Relaxed crystal structures

CdRhF6 (R-3), relaxed in r2SCAN:
{"group": "R-3", "cell": {"a": 5.128, "c": 14.444}, "sites": [["Cd", "3a", 0, 0, 0], ["Rh", "3b", 0, 0, 0.5], ["F", "18f", 0.0087, 0.3069, 0.4221]]}

AgCdF4 (I4/mcm), relaxed in r2SCAN:
{"group": "I4/mcm", "cell": {"a": 5.433, "c": 10.856}, "sites": [["Cd", "4a", 0, 0, 0.25], ["Ag", "4d", 0, 0.5, 0], ["F", "16l", 0.1983, 0.6983, 0.1335]]}

CdPdF4 (P21/c), relaxed in r2SCAN:
{"group": "P2_1/c", "cell": {"a": 5.381, "b": 5.429, "c": 5.441, "beta": 88.84}, "sites": [["Pd", "2a", 0, 0, 0], ["Cd", "2d", 0.5, 0, 0.5], ["F", "4e", 0.3379, 0.3408, 0.3463], ["F", "4e", 0.1596, 0.6712, 0.8245]]}

AgCd2F6 (C2/m), relaxed in r2SCAN:
{"group": "C2/m", "cell": {"a": 5.453, "b": 5.43, "c": 8.288, "beta": 103.51}, "sites": [["Ag", "2a", 0, 0, 0], ["Cd", "4i", 0.3058, 0, 0.6657], ["F", "4h", 0, 0.2511, 0.5], ["F", "8j", 0.1037, 0.2472, 0.8302]]}

CdPd2F6 (Pmn21), relaxed in r2SCAN:
{"group": "Pmn2_1", "cell": {"a": 8.048, "b": 5.944, "c": 5.494}, "sites": [["Cd", "2a", 0, 0.8374, 0.985], ["Pd", "4b", 0.2502, 0.7383, 0.5192], ["F", "2a", 0, 0.1867, 0.1384], ["F", "2a", 0, 0.7067, 0.3644], ["F", "4b", 0.1836, 0.0334, 0.7275], ["F", "4b", 0.3242, 0.4271, 0.3514]]}

CdPd2F6 (I41/amd), relaxed in r2SCAN:
{"group": "I4_1/amd", "origin": 1, "cell": {"a": 4.321, "c": 30.373}, "sites": [["Cd", "4a", 0, 0, 0], ["Pd", "8e", 0, 0, 0.3355], ["F", "8e", 0, 0, 0.0756], ["F", "8e", 0, 0, 0.2644], ["F", "8e", 0, 0, 0.4077]]}

CdPd2F6 (P21/c), relaxed in r2SCAN:
{"group": "P2_1/c", "cell": {"a": 10.253, "b": 5.048, "c": 6.105, "beta": 124.64}, "sites": [["Cd", "2a", 0, 0, 0], ["Pd", "4e", 0.3372, -0.0018, -0.0011], ["F", "4e", 0.1043, 0.3174, 0.2995], ["F", "4e", 0.4336, 0.3012, 0.3022], ["F", "4e", 0.7618, 0.2998, 0.31]]}

CdPd2F6 (P21212), relaxed in r2SCAN:
{"group": "P2_12_12", "cell": {"a": 4.665, "b": 5.582, "c": 9.696}, "sites": [["Cd", "2a", 0, 0, 0.7551], ["Pd", "2a", 0, 0, 0.0922], ["Pd", "2b", 0, 0.5, 0.5747], ["F", "4c", 0.7526, 0.3423, 0.743], ["F", "4c", 0.759, 0.8261, 0.9254], ["F", "4c", 0.7572, 0.8298, 0.5822]]}

RhF4 (Fdd2), relaxed in r2SCAN:
{"group": "Fdd2", "cell": {"a": 9.083, "b": 9.528, "c": 5.807}, "sites": [["Rh", "8a", 0, 0, 0], ["F", "16b", 0.1295, 0.1665, -0.0038], ["F", "16b", 0.1203, 0.9158, 0.211]]}
